Relaxed structures: Mn3Co3Si2

Films of Mn3Co3Si2 with (11-20) faces were cut to different thicknesses. Each has the bulk's composition, and bare surfaces. Indices refer to the conventional cell of the ordered crystal (R3m). On the cubic axes of the simpler crystal in which Mn and Co aren't told apart, (11-20) is of the type {110}. The in-plane lattice was held at the bulk's, and all atoms relaxed.

Mn3Co3Si2 (R3m), spin-polarized, relaxed in PBEsol:
{"group": "R3m", "cell": {"a": 3.931, "c": 19.226}, "sites": [["Co", "3a", 0, 0, 0.1249], ["Co", "3a", 0, 0, 0.3751], ["Co", "3a", 0, 0, 0.6239], ["Mn", "3a", 0, 0, 0.4997], ["Mn", "3a", 0, 0, 0.8736], ["Mn", "3a", 0, 0, 0.9989], ["Si", "3a", 0, 0, 0.25], ["Si", "3a", 0, 0, 0.7486]]}

The (11-20) surface of Mn3Co3Si2 (R3m), 3.9 Å film, spin-polarized, relaxed in r2SCAN:
16
Lattice="6.8991 -0.0002 0 -2.3067 6.5134 0 0 0 14.9655" pbc="T T F"
Mn -0.723 3.585 5.987
Mn 0.871 6.035 5.979
Si 3.285 5.061 6.128
Mn 3.541 2.412 6.493
Si 1.1 1.617 6.742
Co -1.597 5.857 6.711
Co 5.63 0.86 6.901
Co 1.56 3.847 6.881
Co 2.714 0.59 8.085
Co 4.476 4.116 8.065
Si -0.053 4.874 8.224
Co -0.443 2.6 8.255
Mn 2.387 5.668 8.472
Si 4.439 1.804 8.838
Mn 0.431 0.329 8.978
Mn 2.025 2.779 8.987

The (11-20) surface of Mn3Co3Si2 (R3m), 3.9 Å film, spin-polarized, relaxed in PBEsol:
16
Lattice="6.7986 0 0 -2.2729 6.4181 0 0 0 14.9655" pbc="T T F"
Mn 0.976 5.96 6.011
Mn -0.853 3.509 6.167
Si 3.376 4.929 6.201
Mn 3.46 2.357 6.55
Co -1.434 5.841 6.603
Si 0.965 1.641 6.693
Co 5.466 0.791 6.819
Co 1.513 3.818 6.882
Co 2.65 0.609 8.083
Co 4.329 4 8.147
Si -0.172 4.85 8.273
Co -0.298 2.632 8.362
Mn 2.323 5.566 8.416
Mn 0.283 0.3 8.799
Si 4.513 1.72 8.764
Mn 2.113 2.751 8.955

The (11-20) surface of Mn3Co3Si2 (R3m), 5.9 Å film, spin-polarized, relaxed in r2SCAN:
24
Lattice="6.8991 -0.0002 0 -2.3067 6.5134 0 0 0 16.931" pbc="T T F"
Mn 3.346 2.496 6.115
Mn 1.099 6.394 6.17
Mn -1.071 3.28 6.392
Si 3.462 4.97 6.52
Co -1.234 5.739 6.519
Co 5.727 0.793 6.583
Si 1.057 1.573 6.587
Co 1.251 3.996 6.597
Mn 0.032 0.019 8.466
Co 2.376 0.729 8.466
Si 4.599 1.735 8.466
Co -0.02 2.465 8.466
Mn 2.354 3.163 8.466
Co 4.59 4.081 8.466
Si -0.081 4.85 8.466
Mn 2.188 5.788 8.466
Co 5.727 0.793 10.348
Si 1.057 1.573 10.344
Co 1.251 3.996 10.335
Si 3.462 4.97 10.411
Co -1.234 5.739 10.412
Mn -1.071 3.28 10.539
Mn 3.346 2.496 10.816
Mn 1.099 6.394 10.761

The (11-20) surface of Mn3Co3Si2 (R3m), 5.9 Å film, spin-polarized, relaxed in PBEsol (doubtful):
24
Lattice="6.7986 0 0 -2.2729 6.4181 0 0 0 16.931" pbc="T T F"
Mn 5.653 3.231 6.397
Mn 1.096 6.404 6.437
Si 1.059 1.586 6.513
Mn 3.368 2.403 6.509
Si 3.397 4.864 6.468
Co 5.681 0.777 6.603
Co 1.183 3.973 6.574
Co -1.195 5.65 6.612
Co 2.282 0.775 8.466
Si 4.577 1.582 8.466
Co -0.031 2.424 8.466
Mn 2.277 3.187 8.466
Co 4.52 3.998 8.466
Si -0.041 4.791 8.466
Mn 2.234 5.606 8.466
Mn 4.501 6.404 8.466
Co 5.681 0.777 10.328
Co -1.195 5.65 10.319
Si 1.059 1.586 10.418
Mn 3.368 2.403 10.422
Co 1.183 3.973 10.357
Mn 5.653 3.231 10.534
Si 3.397 4.864 10.463
Mn 1.096 6.404 10.494

The (11-20) surface of Mn3Co3Si2 (R3m), 7.9 Å film, spin-polarized, relaxed in r2SCAN:
32
Lattice="6.8991 -0.0002 0 -2.3067 6.5134 0 0 0 18.8965" pbc="T T F"
Mn 1.084 6.383 6.04
Mn 3.328 2.481 6.112
Mn -1.088 3.278 6.391
Si 3.505 4.938 6.391
Co -1.235 5.753 6.506
Co 5.714 0.765 6.581
Si 1.042 1.577 6.567
Co 1.239 4.006 6.556
Mn 2.23 5.757 8.294
Co 2.374 0.765 8.425
Si 4.607 1.725 8.446
Co 4.566 4.087 8.436
Si -0.074 4.852 8.421
Mn 0.041 0.028 8.501
Co 0 2.453 8.469
Mn 2.309 3.186 8.45
Mn -1.112 3.285 10.396
Co -1.153 5.71 10.428
Mn 1.156 6.443 10.446
Co 5.719 0.83 10.46
Si 1.079 1.595 10.476
Co 1.221 4.022 10.472
Si 3.453 4.982 10.451
Mn 3.383 2.501 10.602
Co 2.392 0.749 12.34
Co 4.561 4.022 12.315
Si -0.111 4.833 12.329
Co -0.082 2.497 12.39
Mn 0.065 0.021 12.505
Si 4.659 1.682 12.505
Mn 2.175 5.737 12.785
Mn 2.237 3.126 12.857

The (11-20) surface of Mn3Co3Si2 (R3m), 7.9 Å film, spin-polarized, relaxed in PBEsol (doubtful):
32
Lattice="6.7986 0 0 -2.2729 6.4181 0 0 0 18.8965" pbc="T T F"
Mn -1.139 3.233 6.384
Mn 1.088 6.412 6.436
Si 1.056 1.583 6.49
Mn 3.369 2.407 6.516
Si 3.386 4.887 6.459
Co 5.668 0.789 6.628
Co 1.193 3.972 6.574
Co -1.203 5.658 6.63
Co 4.517 3.996 8.444
Co 2.264 0.784 8.474
Si 4.562 1.584 8.499
Co -0.007 2.407 8.464
Mn 2.271 3.186 8.461
Si -0.033 4.794 8.456
Mn 2.244 5.598 8.475
Mn 4.501 6.404 8.495
Si 1.103 1.585 10.441
Mn 3.381 2.389 10.421
Mn 5.637 3.195 10.402
Co 1.127 3.993 10.422
Si 3.426 4.793 10.397
Co -1.143 5.616 10.432
Mn 1.134 6.395 10.436
Co 5.654 0.787 10.453
Co 2.33 0.763 12.322
Co -0.066 2.449 12.267
Co 4.531 3.998 12.269
Si 4.523 1.678 12.437
Si -0.081 4.792 12.407
Mn 2.232 5.616 12.381
Mn -0.002 0.024 12.513
Mn 2.224 3.203 12.46

The (11-20) surface of Mn3Co3Si2 (R3m), 9.8 Å film, spin-polarized, relaxed in r2SCAN:
40
Lattice="6.8991 -0.0002 0 -2.3067 6.5134 0 0 0 20.862" pbc="T T F"
Mn 3.297 2.511 6.019
Mn 1.093 6.41 6.012
Mn -1.104 3.28 6.356
Si 3.513 4.941 6.373
Co 5.744 0.753 6.539
Si 1.043 1.584 6.544
Co 1.223 4.023 6.525
Co -1.224 5.754 6.496
Si 4.62 1.723 8.303
Mn 2.223 5.763 8.274
Co 2.367 0.773 8.421
Mn 2.295 3.197 8.396
Co 4.563 4.078 8.443
Si -0.082 4.85 8.397
Mn 0.04 0.022 8.493
Co -0.013 2.455 8.452
Co 5.683 0.827 10.431
Si 1.083 1.584 10.431
Mn 3.476 2.376 10.431
Mn -1.091 3.288 10.431
Co 1.211 4.021 10.431
Si 3.449 4.94 10.431
Co -1.161 5.682 10.431
Mn 1.103 6.395 10.431
Mn 0.04 0.022 12.369
Co 2.367 0.773 12.441
Co -0.013 2.455 12.41
Co 4.563 4.078 12.419
Mn 2.295 3.197 12.466
Si -0.082 4.85 12.465
Si 4.62 1.723 12.559
Mn 2.223 5.763 12.588
Co 5.744 0.753 14.323
Si 1.043 1.584 14.318
Co 1.223 4.023 14.337
Co -1.224 5.754 14.366
Mn -1.104 3.28 14.506
Si 3.513 4.941 14.489
Mn 3.297 2.511 14.843
Mn 1.093 6.41 14.85

The (11-20) surface of Mn3Co3Si2 (R3m), 9.8 Å film, spin-polarized, relaxed in PBEsol (doubtful):
40
Lattice="6.7986 0 0 -2.2729 6.4181 0 0 0 20.862" pbc="T T F"
Mn -1.144 3.235 6.39
Mn 1.088 6.416 6.425
Si 1.048 1.59 6.492
Mn 3.361 2.413 6.52
Si 3.39 4.883 6.462
Co 5.672 0.786 6.63
Co 1.197 3.973 6.575
Co -1.206 5.663 6.629
Si -0.031 4.794 8.434
Co 2.267 0.787 8.477
Si 4.553 1.594 8.474
Co -0.01 2.412 8.486
Mn 2.269 3.19 8.463
Co 4.514 4 8.469
Mn 2.242 5.603 8.482
Mn 4.505 6.403 8.495
Co 5.64 0.795 10.431
Si 1.107 1.58 10.431
Mn 3.387 2.382 10.431
Mn 5.639 3.199 10.431
Co 1.122 3.999 10.431
Si 3.408 4.807 10.431
Co -1.119 5.595 10.431
Mn 1.128 6.397 10.431
Co 2.267 0.787 12.385
Si 4.553 1.594 12.388
Co -0.01 2.412 12.376
Mn 2.269 3.19 12.399
Co 4.514 4 12.393
Si -0.031 4.794 12.428
Mn 2.242 5.603 12.38
Mn 4.505 6.403 12.367
Co 5.672 0.786 14.232
Co -1.206 5.663 14.233
Mn 3.361 2.413 14.342
Co 1.197 3.973 14.287
Si 1.048 1.59 14.37
Si 3.39 4.883 14.4
Mn 1.088 6.416 14.437
Mn -1.144 3.235 14.472
